Relaxed point defects in Cu2InScO4 (P-3m1)

Each is one defect in a periodic cell, named by the atoms that it adds and removes. Nearby atoms may have rearranged, and its site needn't be the most stable one. Unless it was free, the lattice is the bulk crystal's, which may come from another functional.

In in place of one O atom (Cu18In10O35Sc9, charge +1), relaxed in r2SCAN:
72
Lattice="9.7792 0 0 4.8896 8.4691 0 0 0 11.4601" pbc="T T T"
In 4.89 2.855 0.034
In 9.781 5.678 0.019
In 9.788 0.111 0.314
O 11.487 4.73 1.021
O 4.89 4.764 1.033
O 8.066 4.753 1.029
O 3.233 1.914 1.07
O 6.551 1.917 1.07
O 6.662 7.436 1.086
O 12.911 7.452 1.089
O 9.786 7.566 1.076
In 9.738 3.303 2.731
Cu 9.832 0.807 2.844
Cu 3.201 1.895 2.899
Cu 6.579 1.888 2.899
Cu 4.888 4.802 2.869
Cu 11.777 4.902 2.883
Cu 7.791 4.975 2.894
Cu 6.607 7.427 2.913
Cu 12.955 7.445 2.917
Cu 9.783 7.567 2.902
O 9.782 1.827 4.62
O 3.24 1.869 4.707
O 6.537 1.868 4.708
O 4.886 4.725 4.692
O 8.113 4.72 4.712
O 11.441 4.712 4.704
O 6.517 7.519 4.731
O 9.78 7.538 4.715
O 13.036 7.521 4.737
Sc 3.263 0.001 5.734
Sc 6.516 -0.001 5.74
Sc 1.649 2.805 5.749
Sc 4.889 2.818 5.664
Sc 8.128 2.806 5.746
Sc 3.265 5.643 5.749
Sc 6.511 5.645 5.744
Sc 9.778 5.658 5.709
Sc 4.887 8.454 5.763
O 1.62 0.943 6.729
O 8.159 0.95 6.731
O 4.888 0.958 6.71
O 3.273 3.743 6.694
O 6.506 3.742 6.691
O 9.779 3.75 6.69
O 4.888 6.59 6.745
O 8.162 6.586 6.703
O 11.393 6.581 6.71
Cu 4.888 0.979 8.537
Cu 3.31 3.707 8.503
Cu 6.465 3.701 8.498
Cu 9.775 3.762 8.529
Cu 8.244 6.609 8.511
Cu 11.318 6.589 8.521
Cu 1.56 0.936 8.557
Cu 8.219 0.952 8.559
Cu 4.887 6.749 8.561
O 3.305 3.78 10.324
O 6.472 3.781 10.319
O 8.206 6.609 10.326
O 11.365 6.604 10.337
O 1.601 0.958 10.397
O 4.894 0.991 10.375
O 8.19 0.972 10.401
O 9.778 3.758 10.388
O 4.887 6.774 10.397
In 6.5 5.702 11.313
In 13.061 5.699 11.327
In 3.267 0.015 11.42
In 6.523 0.02 11.416
In 1.682 2.852 11.354
In 8.093 2.867 11.356

In in place of one O atom (Cu18In10O35Sc9, charge +3), relaxed in r2SCAN:
72
Lattice="9.7792 0 0 4.8896 8.4691 0 0 0 11.4601" pbc="T T T"
In 4.892 2.798 0.005
In 9.778 5.632 0.001
O 4.891 4.703 1.033
O 8.116 4.678 1.045
O 11.442 4.678 1.032
O 6.489 7.512 1.025
O 13.071 7.512 1.018
O 3.215 1.867 1.075
O 6.558 1.859 1.078
O 9.778 7.507 1.083
In 9.858 1.276 2.57
Cu 11.619 4.783 2.843
Cu 13.068 7.515 2.85
Cu 6.588 1.845 2.908
Cu 3.18 1.867 2.906
Cu 4.892 4.703 2.852
Cu 7.917 4.797 2.853
Cu 6.509 7.496 2.858
Cu 9.775 7.506 2.91
Cu 9.765 3.603 3.642
O 3.222 1.866 4.715
O 6.55 1.865 4.718
O 9.778 1.874 4.657
O 4.889 4.684 4.657
O 8.164 4.676 4.672
O 11.384 4.676 4.663
O 6.51 7.53 4.669
O 9.775 7.496 4.723
O 13.048 7.534 4.662
Sc 4.89 2.801 5.678
Sc 3.268 5.633 5.667
Sc 6.505 5.631 5.681
Sc 8.158 8.451 5.717
Sc 11.398 8.451 5.715
Sc 1.673 2.799 5.836
Sc 8.101 2.796 5.829
Sc 9.777 5.672 5.813
Sc 4.885 8.423 5.767
O 1.619 0.91 6.719
O 4.888 0.936 6.707
O 8.156 0.909 6.72
O 9.777 3.743 6.726
O 3.284 3.777 6.688
O 6.493 3.772 6.697
O 4.886 6.555 6.659
O 8.118 6.569 6.712
O 11.439 6.567 6.71
Cu 1.62 0.967 8.536
Cu 4.889 0.951 8.536
Cu 8.156 0.971 8.538
Cu 3.309 3.761 8.5
Cu 6.477 3.757 8.512
Cu 4.891 6.501 8.465
Cu 8.156 6.574 8.536
Cu 11.396 6.572 8.535
Cu 9.773 3.688 8.553
O 3.301 3.739 10.328
O 6.489 3.737 10.338
O 4.892 6.524 10.289
O 4.889 0.934 10.379
O 1.61 0.953 10.378
O 8.171 0.96 10.38
O 9.775 3.685 10.416
O 8.163 6.571 10.368
O 11.397 6.57 10.367
In 4.889 8.378 11.265
In 1.697 2.838 11.364
In 8.086 2.835 11.388
In 3.266 5.621 11.377
In 6.517 5.621 11.378
In 8.161 8.446 11.442
In 11.398 8.445 11.439

In in place of one O atom (Cu18In10O35Sc9, charge -1), loosely relaxed in r2SCAN:
72
Lattice="9.7792 0 0 4.8896 8.4691 0 0 0 11.4601" pbc="T T T"
In 4.883 2.883 0.037
In 9.788 0.149 0.496
O 3.183 1.974 1.02
O 6.565 1.968 1.041
O 11.451 4.803 1.02
O 8.082 4.861 1.033
O 4.881 4.773 1.061
O 6.7 7.431 1.135
O 12.863 7.454 1.143
O 9.78 7.636 1.061
In 9.727 3.052 2.427
Cu 3.141 1.909 2.841
Cu 6.599 1.894 2.859
Cu 4.89 4.803 2.905
Cu 7.911 4.943 2.892
Cu 11.659 4.874 2.871
Cu 9.787 7.579 2.884
Cu 6.646 7.365 2.972
Cu 12.925 7.406 2.978
Cu 9.865 0.687 3.051
O 3.25 1.844 4.663
O 6.542 1.841 4.679
O 4.895 4.716 4.734
O 8.085 4.707 4.714
O 11.482 4.706 4.698
O 9.79 7.538 4.692
O 9.78 1.726 4.825
O 6.493 7.488 4.795
O 13.069 7.495 4.801
Sc 9.785 5.632 5.615
Sc 1.633 2.771 5.687
Sc 4.894 2.798 5.652
Sc 8.158 2.769 5.704
Sc 8.157 8.448 5.714
Sc 11.413 8.447 5.733
Sc 3.267 5.616 5.782
Sc 6.522 5.615 5.783
Sc 4.893 8.436 5.899
O 9.791 3.769 6.586
O 4.89 0.943 6.698
O 3.274 3.697 6.693
O 6.514 3.694 6.701
O 8.199 6.568 6.676
O 11.371 6.56 6.69
O 1.693 0.928 6.752
O 8.099 0.926 6.773
O 4.891 6.525 6.826
Cu 9.798 4.054 8.37
Cu 4.881 0.985 8.531
Cu 3.323 3.714 8.505
Cu 6.457 3.689 8.515
Cu 8.257 6.634 8.484
Cu 11.306 6.606 8.503
Cu 1.599 0.822 8.565
Cu 8.179 0.829 8.588
Cu 4.878 6.759 8.641
O 9.782 4.038 10.165
O 3.274 3.803 10.323
O 6.503 3.789 10.334
O 8.172 6.684 10.298
O 11.386 6.674 10.32
O 1.57 0.905 10.387
O 8.207 0.91 10.407
O 4.884 1.025 10.364
O 4.879 6.781 10.471
In 11.315 2.887 11.248
In 8.237 2.896 11.29
In 6.505 5.718 11.342
In 3.24 0.066 11.426
In 6.534 0.072 11.425
In 13.042 5.718 11.367
In 9.769 5.759 11.451

In in place of one O atom (Cu18In10O35Sc9, charge -3), relaxed in r2SCAN:
72
Lattice="9.7792 0 0 4.8896 8.4691 0 0 0 11.4601" pbc="T T T"
In 8.15 2.885 0.006
In 9.725 0.213 0.523
O 3.273 1.959 1.047
O 4.846 4.806 1.032
O 8.071 4.926 1.023
O 11.457 4.953 1.008
O 9.743 7.616 1.037
O 6.4 1.929 1.064
O 6.629 7.496 1.149
O 12.831 7.47 1.086
In 9.891 2.76 2.394
Cu 7.427 2.083 2.819
Cu 3.12 1.93 2.889
Cu 4.819 4.832 2.87
Cu 8.059 4.781 2.887
Cu 11.547 4.875 2.885
Cu 12.813 7.226 2.921
Cu 9.757 7.492 2.855
Cu 6.593 7.464 2.994
Cu 9.488 0.514 3.197
O 6.489 1.821 4.604
O 3.255 1.838 4.713
O 4.91 4.713 4.7
O 11.475 4.701 4.734
O 8.138 4.759 4.731
O 9.783 7.502 4.671
O 6.499 7.494 4.828
O 13.118 7.485 4.753
O 9.877 1.675 4.917
Sc 8.176 2.749 5.499
Sc 4.935 2.777 5.616
Sc 11.43 8.467 5.631
Sc 1.651 2.767 5.728
Sc 3.284 5.609 5.744
Sc 9.808 5.622 5.678
Sc 8.173 8.443 5.699
Sc 6.55 5.603 5.762
Sc 4.925 8.433 5.992
O 6.554 3.679 6.645
O 9.776 3.747 6.617
O 4.927 0.919 6.657
O 8.085 0.929 6.722
O 3.31 3.711 6.706
O 8.207 6.571 6.699
O 11.416 6.59 6.662
O 1.745 0.906 6.824
O 4.907 6.484 6.831
Cu 9.74 3.917 8.423
Cu 4.871 0.97 8.477
Cu 3.278 3.705 8.523
Cu 6.513 3.712 8.47
Cu 8.214 6.678 8.499
Cu 11.34 6.687 8.465
Cu 1.635 0.888 8.638
Cu 8.121 0.902 8.551
Cu 4.907 6.74 8.636
O 9.746 3.955 10.223
O 4.826 1.024 10.3
O 3.219 3.809 10.34
O 6.496 3.832 10.304
O 8.133 6.716 10.304
O 11.345 6.714 10.274
O 1.545 0.973 10.448
O 8.148 0.955 10.371
O 4.879 6.813 10.454
In 13.023 5.756 11.308
In 3.214 0.092 11.447
In 6.483 0.111 11.418
In 11.313 2.918 11.45
In 6.482 5.749 11.372
In 9.749 5.746 11.408
In 4.872 2.899 11.458

In in place of one O atom (Cu18In10O35Sc9, charge +2, atomic moments summing to 0.8 μB), loosely relaxed in r2SCAN:
72
Lattice="9.7792 0 0 4.8896 8.4691 0 0 0 11.4601" pbc="T T T"
In 4.891 2.79 0.006
O 4.891 4.699 1.029
O 8.112 4.712 1.049
O 11.444 4.708 1.048
O 6.494 7.5 1.003
O 13.069 7.503 0.995
O 3.218 1.86 1.087
O 6.554 1.855 1.09
O 9.778 7.521 1.081
In 9.827 1.206 2.612
Cu 6.533 7.468 2.844
Cu 13.058 7.486 2.834
Cu 3.181 1.865 2.916
Cu 6.586 1.864 2.917
Cu 4.898 4.707 2.854
Cu 7.928 4.813 2.858
Cu 11.618 4.802 2.858
Cu 9.776 7.512 2.909
Cu 9.771 3.577 3.627
O 3.223 1.88 4.728
O 6.553 1.883 4.729
O 9.774 1.922 4.732
O 4.889 4.681 4.665
O 8.165 4.67 4.675
O 11.387 4.671 4.675
O 6.519 7.511 4.668
O 9.776 7.502 4.72
O 13.041 7.515 4.658
Sc 4.888 2.806 5.691
Sc 3.264 5.631 5.671
Sc 6.511 5.629 5.678
Sc 4.887 8.439 5.733
Sc 8.15 8.453 5.699
Sc 11.405 8.455 5.696
Sc 8.115 2.798 5.849
Sc 9.777 5.674 5.794
Sc 1.662 2.798 5.852
O 4.887 6.566 6.635
O 1.625 0.899 6.715
O 4.889 0.93 6.701
O 8.151 0.897 6.715
O 3.285 3.778 6.714
O 6.492 3.774 6.717
O 9.779 3.778 6.73
O 8.125 6.573 6.701
O 11.433 6.574 6.697
Cu 4.89 6.496 8.439
Cu 1.657 0.939 8.528
Cu 4.888 0.946 8.531
Cu 8.117 0.945 8.528
Cu 3.286 3.739 8.535
Cu 6.498 3.733 8.539
Cu 9.777 3.79 8.547
Cu 8.162 6.576 8.523
Cu 11.394 6.578 8.521
O 4.89 6.517 10.261
O 1.637 0.934 10.352
O 4.887 0.932 10.371
O 8.14 0.934 10.352
O 3.262 3.711 10.364
O 6.523 3.708 10.367
O 9.776 3.769 10.377
O 8.16 6.579 10.352
O 11.401 6.576 10.351
In 4.89 8.386 11.242
In 8.157 2.809 11.432
In 11.401 2.812 11.415
In 3.268 5.617 11.367
In 6.512 5.618 11.362
In 8.155 8.45 11.433
In 11.399 8.451 11.429
In 9.778 5.649 11.454

In in place of one O atom (Cu18In10O35Sc9, charge -2, atomic moments summing to 0.8 μB), loosely relaxed in r2SCAN:
72
Lattice="9.7792 0 0 4.8896 8.4691 0 0 0 11.4601" pbc="T T T"
In 4.875 2.917 0.022
In 9.75 0.2 0.513
O 6.513 1.976 0.997
O 8.075 4.927 1.015
O 11.455 4.925 1.02
O 3.261 1.976 1.07
O 4.873 4.812 1.052
O 12.83 7.474 1.107
O 9.77 7.654 1.054
O 6.663 7.488 1.153
In 9.676 2.884 2.358
Cu 6.884 1.891 2.83
Cu 3.19 1.899 2.896
Cu 4.886 4.812 2.893
Cu 7.977 4.931 2.88
Cu 11.553 4.864 2.877
Cu 12.833 7.335 2.948
Cu 9.785 7.571 2.878
Cu 6.622 7.413 2.993
Cu 9.63 0.587 3.116
O 3.267 1.813 4.713
O 6.549 1.811 4.666
O 4.908 4.69 4.72
O 8.113 4.713 4.709
O 11.486 4.675 4.711
O 9.791 7.517 4.689
O 6.51 7.481 4.821
O 13.093 7.465 4.778
O 9.832 1.679 4.869
Sc 8.183 2.745 5.627
Sc 4.92 2.769 5.644
Sc 9.801 5.608 5.619
Sc 1.646 2.748 5.7
Sc 8.174 8.427 5.743
Sc 11.433 8.43 5.699
Sc 3.282 5.588 5.763
Sc 6.541 5.593 5.762
Sc 4.918 8.41 5.94
O 9.792 3.743 6.592
O 4.921 0.918 6.697
O 8.107 0.909 6.745
O 3.298 3.682 6.707
O 6.546 3.673 6.664
O 8.212 6.539 6.687
O 11.394 6.542 6.662
O 1.715 0.901 6.809
O 4.906 6.483 6.83
Cu 9.814 4.021 8.379
Cu 4.856 0.998 8.523
Cu 3.294 3.695 8.53
Cu 6.437 3.742 8.473
Cu 8.255 6.643 8.492
Cu 11.302 6.614 8.466
Cu 8.191 0.823 8.557
Cu 1.614 0.86 8.631
Cu 4.894 6.749 8.641
O 9.786 4.029 10.177
O 4.854 1.049 10.345
O 3.235 3.815 10.348
O 6.477 3.85 10.295
O 8.158 6.728 10.3
O 11.363 6.706 10.277
O 8.195 0.931 10.371
O 1.56 0.965 10.443
O 4.876 6.814 10.465
In 8.191 2.923 11.286
In 13.032 5.751 11.332
In 3.229 0.102 11.446
In 6.512 0.101 11.395
In 11.312 2.922 11.414
In 6.495 5.765 11.355
In 9.762 5.777 11.432

In in place of one Cu atom (Cu17In10O36Sc9, charge +2), loosely relaxed in r2SCAN:
72
Lattice="9.7792 0 0 4.8896 8.4691 0 0 0 11.4601" pbc="T T T"
In 4.889 2.809 0.033
In 4.889 8.439 0.044
In 8.153 8.456 0.003
In 11.401 8.459 -0.001
O 3.218 1.885 1.084
O 6.551 1.882 1.085
O 9.784 1.928 1.084
O 4.885 4.704 1.082
O 8.147 4.674 1.091
O 11.416 4.676 1.087
O 6.529 7.498 1.089
O 9.777 7.517 1.097
O 13.022 7.501 1.089
Cu 3.205 1.913 2.912
Cu 6.557 1.905 2.914
In 9.84 2.806 2.92
Cu 4.875 4.707 2.907
Cu 8.068 4.723 2.91
Cu 11.539 4.761 2.908
Cu 6.571 7.43 2.911
Cu 12.97 7.429 2.911
Cu 9.781 7.512 2.922
O 3.219 1.881 4.728
O 6.553 1.88 4.728
O 9.785 1.908 4.728
O 4.887 4.696 4.717
O 8.159 4.655 4.713
O 11.403 4.655 4.712
O 6.523 7.498 4.717
O 9.778 7.506 4.733
O 13.03 7.499 4.718
Sc 4.89 2.803 5.694
Sc 3.271 5.64 5.745
Sc 6.508 5.637 5.742
Sc 4.888 8.428 5.701
Sc 8.148 8.451 5.729
Sc 11.407 8.454 5.733
Sc 9.779 5.65 5.765
Sc 1.663 2.802 5.887
Sc 8.118 2.803 5.867
O 1.611 0.899 6.732
O 4.887 0.935 6.714
O 8.169 0.904 6.731
O 3.292 3.765 6.729
O 6.492 3.762 6.727
O 9.779 3.77 6.745
O 4.892 6.582 6.718
O 8.147 6.566 6.722
O 11.41 6.566 6.725
Cu 4.889 0.943 8.543
Cu 3.324 3.779 8.54
Cu 6.466 3.774 8.541
Cu 4.9 6.582 8.541
Cu 8.161 6.573 8.546
Cu 11.394 6.574 8.547
Cu 1.601 0.863 8.553
Cu 8.179 0.873 8.553
Cu 9.776 3.826 8.554
O 1.607 0.901 10.39
O 4.886 0.943 10.387
O 8.174 0.906 10.392
O 3.295 3.765 10.366
O 6.49 3.762 10.37
O 9.778 3.781 10.38
O 4.892 6.591 10.374
O 8.151 6.573 10.383
O 11.405 6.576 10.383
In 1.658 2.816 11.338
In 8.123 2.815 11.357
In 3.269 5.642 11.422
In 6.51 5.637 11.427
In 9.778 5.655 11.457

In in place of one Cu atom (Cu17In10O36Sc9, charge +1, atomic moments summing to 0.9 μB), loosely relaxed in r2SCAN:
72
Lattice="9.7792 0 0 4.8896 8.4691 0 0 0 11.4601" pbc="T T T"
In 4.887 2.803 0.03
In 9.781 5.647 0.01
In 4.888 8.438 0.021
In 8.154 8.456 0.005
In 11.4 8.456 0
O 9.778 1.87 1.029
O 3.23 1.879 1.089
O 6.539 1.876 1.087
O 4.886 4.701 1.076
O 8.124 4.693 1.073
O 11.439 4.695 1.069
O 6.528 7.497 1.085
O 9.777 7.518 1.096
O 13.023 7.497 1.082
Cu 3.221 1.914 2.92
Cu 6.537 1.903 2.917
In 9.816 2.797 2.912
Cu 4.879 4.706 2.905
Cu 8.035 4.758 2.916
Cu 11.568 4.762 2.915
Cu 6.57 7.426 2.91
Cu 12.979 7.424 2.908
Cu 9.781 7.514 2.921
O 3.23 1.881 4.737
O 6.546 1.88 4.733
O 4.89 4.699 4.719
O 8.138 4.681 4.742
O 11.427 4.682 4.744
O 6.522 7.501 4.72
O 9.78 7.51 4.73
O 13.035 7.503 4.718
O 9.78 1.874 4.775
Sc 4.892 2.81 5.699
Sc 3.268 5.639 5.748
Sc 6.515 5.636 5.748
Sc 9.781 5.645 5.746
Sc 4.89 8.441 5.711
Sc 8.149 8.451 5.727
Sc 11.41 8.454 5.728
Sc 8.128 2.807 5.844
Sc 1.653 2.807 5.858
O 1.63 0.904 6.735
O 4.889 0.934 6.712
O 8.151 0.906 6.733
O 3.293 3.759 6.734
O 6.493 3.757 6.735
O 9.78 3.776 6.747
O 4.893 6.581 6.723
O 8.153 6.577 6.728
O 11.408 6.578 6.725
Cu 4.888 0.938 8.539
Cu 8.141 0.886 8.549
Cu 3.326 3.77 8.543
Cu 6.467 3.767 8.547
Cu 4.9 6.571 8.538
Cu 8.168 6.579 8.548
Cu 11.389 6.581 8.543
Cu 1.637 0.883 8.55
Cu 9.776 3.829 8.556
O 1.629 0.901 10.379
O 4.886 0.937 10.382
O 8.149 0.902 10.379
O 3.291 3.752 10.367
O 6.492 3.751 10.373
O 9.778 3.781 10.38
O 4.892 6.583 10.37
O 8.158 6.578 10.381
O 11.399 6.58 10.375
In 1.649 2.81 11.367
In 8.13 2.808 11.378
In 3.264 5.637 11.419
In 6.514 5.635 11.427
